Relaxed structures from a DFT study of cyclo[C(CHCH2)CHCHCHCH] adsorbed on Mo(110)

They can include metastable forms and reference structures, such as a clean host or a free molecule. Learned potentials proposed many of the starting structures, and made any amorphous part.

A slab (C7H7Mo64), relaxed in rev-vdW-DF2 with the first 32 atoms held:
78
Lattice="10.9074 0 0 -3.6358 10.2836 0 0 0 22.5" pbc="T T F"
Mo 0 0 6
Mo 2.727 0 6
Mo 5.454 0 6
Mo 8.181 0 6
Mo -0.909 2.571 6
Mo 1.818 2.571 6
Mo 4.545 2.571 6
Mo 7.272 2.571 6
Mo -1.818 5.142 6
Mo 0.909 5.142 6
Mo 3.636 5.142 6
Mo 6.363 5.142 6
Mo -2.727 7.713 6
Mo 0 7.713 6
Mo 2.727 7.713 6
Mo 5.454 7.713 6
Mo 0.909 1.285 8.226
Mo 3.636 1.285 8.226
Mo 6.363 1.285 8.226
Mo 9.089 1.285 8.226
Mo 0 3.856 8.226
Mo 2.727 3.856 8.226
Mo 5.454 3.856 8.226
Mo 8.181 3.856 8.226
Mo -0.909 6.427 8.226
Mo 1.818 6.427 8.226
Mo 4.545 6.427 8.226
Mo 7.272 6.427 8.226
Mo -1.818 8.998 8.226
Mo 0.909 8.998 8.226
Mo 3.636 8.998 8.226
Mo 6.363 8.998 8.226
Mo 5.463 0.03 10.427
Mo 4.558 2.6 10.431
Mo 8.174 7.685 10.444
Mo 2.739 0.013 10.451
Mo -0.886 2.554 10.486
Mo 1.823 2.576 10.454
Mo 7.284 2.568 10.473
Mo 6.357 5.143 10.466
Mo 9.08 5.123 10.457
Mo 0.903 5.155 10.47
Mo 3.612 5.16 10.483
Mo -0.002 7.714 10.491
Mo 2.721 7.734 10.462
Mo 5.448 7.711 10.458
Mo -3.62 10.274 10.471
Mo 4.552 10.282 10.452
Mo 3.624 1.285 12.594
Mo 6.39 1.286 12.568
Mo 9.102 1.262 12.61
Mo 0.027 3.793 12.583
Mo 5.453 3.841 12.589
Mo 2.685 3.87 12.586
Mo 8.151 3.858 12.61
Mo -0.927 6.39 12.624
Mo 4.522 6.427 12.603
Mo 7.262 6.395 12.593
Mo 3.655 8.993 12.592
Mo 6.311 8.974 12.579
Mo 0.956 1.239 12.742
Mo 1.749 6.431 12.75
Mo -1.875 8.947 12.655
Mo 0.934 9.041 12.677
C 0.485 6.55 14.639
C 3.897 0.166 14.651
C 2.615 0.931 14.683
C -2.111 10.212 14.746
H -0.608 6.357 14.818
C 0.898 7.952 14.807
C -0.081 9.015 14.768
C -1.527 8.881 14.856
H 0.567 0.147 15.226
H 4.77 0.559 15.179
H 1.028 5.802 15.234
H 2.556 1.833 15.296
H 1.828 8.156 15.345
H -2.022 8.059 15.373

A slab (C7H7Mo64), relaxed in rev-vdW-DF2 with the first 32 atoms held:
78
Lattice="10.9074 0 0 -3.6358 10.2836 0 0 0 22.5" pbc="T T F"
Mo 0 0 6
Mo 2.727 0 6
Mo 5.454 0 6
Mo 8.181 0 6
Mo -0.909 2.571 6
Mo 1.818 2.571 6
Mo 4.545 2.571 6
Mo 7.272 2.571 6
Mo -1.818 5.142 6
Mo 0.909 5.142 6
Mo 3.636 5.142 6
Mo 6.363 5.142 6
Mo -2.727 7.713 6
Mo 0 7.713 6
Mo 2.727 7.713 6
Mo 5.454 7.713 6
Mo 0.909 1.285 8.226
Mo 3.636 1.285 8.226
Mo 6.363 1.285 8.226
Mo 9.089 1.285 8.226
Mo 0 3.856 8.226
Mo 2.727 3.856 8.226
Mo 5.454 3.856 8.226
Mo 8.181 3.856 8.226
Mo -0.909 6.427 8.226
Mo 1.818 6.427 8.226
Mo 4.545 6.427 8.226
Mo 7.272 6.427 8.226
Mo -1.818 8.998 8.226
Mo 0.909 8.998 8.226
Mo 3.636 8.998 8.226
Mo 6.363 8.998 8.226
Mo -0.01 7.701 10.446
Mo 0.011 0 10.451
Mo 8.177 0.006 10.46
Mo -0.906 2.569 10.464
Mo 1.834 2.564 10.466
Mo 4.573 2.568 10.466
Mo 7.278 2.585 10.453
Mo 0.905 5.145 10.458
Mo 3.645 5.13 10.46
Mo 6.373 5.149 10.457
Mo 9.087 5.141 10.47
Mo 2.71 7.709 10.458
Mo 5.443 7.715 10.47
Mo 8.176 7.712 10.469
Mo -0.894 10.258 10.456
Mo 1.812 10.282 10.466
Mo 0.906 1.275 12.597
Mo 9.127 1.289 12.574
Mo 5.466 3.825 12.636
Mo -0.004 3.853 12.607
Mo 2.675 3.906 12.605
Mo 8.165 3.865 12.607
Mo -0.92 6.423 12.595
Mo 1.825 6.409 12.582
Mo 4.545 6.431 12.579
Mo 7.274 6.413 12.618
Mo -1.829 8.994 12.596
Mo 6.373 8.996 12.592
Mo 3.617 1.336 12.687
Mo 6.429 1.254 12.694
Mo 0.893 9.007 12.698
Mo 3.631 8.97 12.683
C 3.888 2.998 14.403
H 4.884 3.443 14.714
C 4.73 0.673 14.849
H 3.09 3.692 14.782
C 2.319 8.95 14.784
C 3.265 10.078 14.764
C 6.143 1.04 14.864
C 3.654 1.616 14.867
C 0.966 9.494 14.883
H 2.587 7.987 15.216
H 4.267 9.996 15.191
H 2.728 1.378 15.395
H 6.511 1.907 15.415
H 0.167 8.984 15.424

A slab (C7H7Mo64), relaxed in rev-vdW-DF2 with the first 32 atoms held:
78
Lattice="10.9074 0 0 -3.6358 10.2836 0 0 0 22.5" pbc="T T F"
Mo 0 0 6
Mo 2.727 0 6
Mo 5.454 0 6
Mo 8.181 0 6
Mo -0.909 2.571 6
Mo 1.818 2.571 6
Mo 4.545 2.571 6
Mo 7.272 2.571 6
Mo -1.818 5.142 6
Mo 0.909 5.142 6
Mo 3.636 5.142 6
Mo 6.363 5.142 6
Mo -2.727 7.713 6
Mo 0 7.713 6
Mo 2.727 7.713 6
Mo 5.454 7.713 6
Mo 0.909 1.285 8.226
Mo 3.636 1.285 8.226
Mo 6.363 1.285 8.226
Mo 9.089 1.285 8.226
Mo 0 3.856 8.226
Mo 2.727 3.856 8.226
Mo 5.454 3.856 8.226
Mo 8.181 3.856 8.226
Mo -0.909 6.427 8.226
Mo 1.818 6.427 8.226
Mo 4.545 6.427 8.226
Mo 7.272 6.427 8.226
Mo -1.818 8.998 8.226
Mo 0.909 8.998 8.226
Mo 3.636 8.998 8.226
Mo 6.363 8.998 8.226
Mo 0 0.026 10.436
Mo 3.631 5.121 10.447
Mo 2.712 7.684 10.435
Mo -0.912 2.592 10.457
Mo 1.823 2.572 10.465
Mo 4.554 2.564 10.462
Mo 7.279 2.565 10.472
Mo 0.9 5.139 10.476
Mo 6.364 5.147 10.47
Mo 9.077 5.147 10.471
Mo -0.008 7.714 10.453
Mo 5.426 7.705 10.459
Mo 8.165 7.714 10.465
Mo -0.905 10.281 10.454
Mo 1.832 10.27 10.474
Mo 4.547 10.273 10.468
Mo 0.94 1.309 12.577
Mo 3.654 1.296 12.61
Mo 6.336 1.343 12.647
Mo 0.016 3.853 12.593
Mo 2.745 3.876 12.604
Mo 5.419 3.898 12.594
Mo 8.158 3.855 12.648
Mo -0.948 6.434 12.612
Mo 1.769 6.431 12.572
Mo 7.274 6.417 12.645
Mo 4.551 6.47 12.642
Mo -1.779 9.001 12.596
Mo 0.892 9.004 12.611
Mo 6.437 9.005 12.643
Mo 9.099 1.291 12.66
Mo 3.571 8.954 12.705
C 7.921 1.925 14.516
C 5.909 7.617 14.581
C 4.396 7.71 14.621
H 6.896 1.521 14.765
C 6.426 8.973 14.83
C 4.05 9.14 14.812
C 5.308 9.906 14.795
C 9.05 1.057 14.876
H 7.984 2.952 14.933
H 6.416 6.766 15.064
H 3.818 6.972 15.189
H 7.365 9.177 15.344
H 9.917 1.492 15.379
H 3.236 9.439 15.477

A slab (C7H7Mo64), relaxed in rev-vdW-DF2 with the first 32 atoms held:
78
Lattice="10.9074 0 0 -3.6358 10.2836 0 0 0 22.5" pbc="T T F"
Mo 0 0 6
Mo 2.727 0 6
Mo 5.454 0 6
Mo 8.181 0 6
Mo -0.909 2.571 6
Mo 1.818 2.571 6
Mo 4.545 2.571 6
Mo 7.272 2.571 6
Mo -1.818 5.142 6
Mo 0.909 5.142 6
Mo 3.636 5.142 6
Mo 6.363 5.142 6
Mo -2.727 7.713 6
Mo 0 7.713 6
Mo 2.727 7.713 6
Mo 5.454 7.713 6
Mo 0.909 1.285 8.226
Mo 3.636 1.285 8.226
Mo 6.363 1.285 8.226
Mo 9.089 1.285 8.226
Mo 0 3.856 8.226
Mo 2.727 3.856 8.226
Mo 5.454 3.856 8.226
Mo 8.181 3.856 8.226
Mo -0.909 6.427 8.226
Mo 1.818 6.427 8.226
Mo 4.545 6.427 8.226
Mo 7.272 6.427 8.226
Mo -1.818 8.998 8.226
Mo 0.909 8.998 8.226
Mo 3.636 8.998 8.226
Mo 6.363 8.998 8.226
Mo -0.899 2.583 10.447
Mo -1.805 5.161 10.445
Mo 1.804 10.264 10.426
Mo 2.726 0 10.46
Mo 8.162 0.007 10.491
Mo 10.89 0.013 10.466
Mo 1.829 2.571 10.452
Mo 4.559 2.563 10.484
Mo 7.294 2.575 10.452
Mo 0.92 5.136 10.472
Mo 3.648 5.137 10.462
Mo 6.369 5.135 10.471
Mo -0.011 7.691 10.451
Mo 2.728 7.705 10.476
Mo 5.445 7.715 10.457
Mo 8.173 7.718 10.462
Mo 0.94 1.275 12.597
Mo 3.608 1.289 12.636
Mo 2.748 3.843 12.617
Mo 0.032 3.862 12.592
Mo 5.402 3.859 12.646
Mo 8.217 3.862 12.611
Mo -0.903 6.44 12.579
Mo 1.834 6.435 12.608
Mo 4.554 6.419 12.62
Mo 7.255 6.449 12.591
Mo -1.842 9.009 12.599
Mo 0.889 8.986 12.588
Mo 3.716 8.966 12.637
Mo 6.369 8.978 12.62
Mo 6.332 1.237 12.679
Mo 9.145 1.304 12.728
C 4.917 0.208 14.421
C 6.392 0.181 14.623
C 6.588 2.725 14.662
H 0.871 9.455 14.651
C 7.15 1.378 14.813
C 8.928 2.897 14.837
C 7.706 3.672 14.79
C 8.613 1.477 14.91
H 3.224 9.498 14.918
H 4.337 0.893 15.073
H 5.592 2.976 15.065
H -1.039 3.309 15.209
H 7.602 4.637 15.285
H 9.214 0.768 15.483

A slab (C7H7Mo64), relaxed in rev-vdW-DF2 with the first 32 atoms held:
78
Lattice="10.9074 0 0 -3.6358 10.2836 0 0 0 22.5" pbc="T T F"
Mo 0 0 6
Mo 2.727 0 6
Mo 5.454 0 6
Mo 8.181 0 6
Mo -0.909 2.571 6
Mo 1.818 2.571 6
Mo 4.545 2.571 6
Mo 7.272 2.571 6
Mo -1.818 5.142 6
Mo 0.909 5.142 6
Mo 3.636 5.142 6
Mo 6.363 5.142 6
Mo -2.727 7.713 6
Mo 0 7.713 6
Mo 2.727 7.713 6
Mo 5.454 7.713 6
Mo 0.909 1.285 8.226
Mo 3.636 1.285 8.226
Mo 6.363 1.285 8.226
Mo 9.089 1.285 8.226
Mo 0 3.856 8.226
Mo 2.727 3.856 8.226
Mo 5.454 3.856 8.226
Mo 8.181 3.856 8.226
Mo -0.909 6.427 8.226
Mo 1.818 6.427 8.226
Mo 4.545 6.427 8.226
Mo 7.272 6.427 8.226
Mo -1.818 8.998 8.226
Mo 0.909 8.998 8.226
Mo 3.636 8.998 8.226
Mo 6.363 8.998 8.226
Mo 9.984 2.551 10.426
Mo 3.646 5.154 10.446
Mo 2.74 7.732 10.445
Mo 2.718 0.003 10.457
Mo 5.445 0.005 10.462
Mo 1.799 2.578 10.491
Mo 4.527 2.584 10.466
Mo 7.271 2.571 10.46
Mo -1.804 5.135 10.484
Mo 0.931 5.146 10.452
Mo 6.373 5.142 10.452
Mo -2.715 7.708 10.462
Mo 0.006 7.706 10.471
Mo 5.464 7.707 10.472
Mo 4.533 10.262 10.452
Mo 7.273 10.276 10.477
Mo 0.988 1.254 12.637
Mo 3.641 1.264 12.62
Mo 6.338 1.296 12.599
Mo 9.069 1.274 12.588
Mo 5.484 3.845 12.596
Mo 8.152 3.86 12.635
Mo -0.962 6.43 12.646
Mo 1.854 6.432 12.611
Mo 4.576 6.432 12.591
Mo 7.292 6.414 12.617
Mo -1.81 8.99 12.62
Mo 0.892 9.019 12.591
Mo 3.641 9.011 12.579
Mo 6.378 9.005 12.608
Mo -0.032 3.807 12.679
Mo 2.782 3.875 12.729
C 9.457 2.78 14.421
C 0.024 2.753 14.624
H 9.048 1.742 14.651
C 0.225 5.298 14.662
C 0.784 3.95 14.814
C 2.566 5.463 14.835
C 1.346 6.242 14.789
H 0.492 1.787 14.92
C 2.247 4.044 14.91
H 8.876 3.465 15.073
H -0.77 5.552 15.063
H 3.508 5.873 15.208
H 1.247 7.206 15.288
H 2.845 3.335 15.486
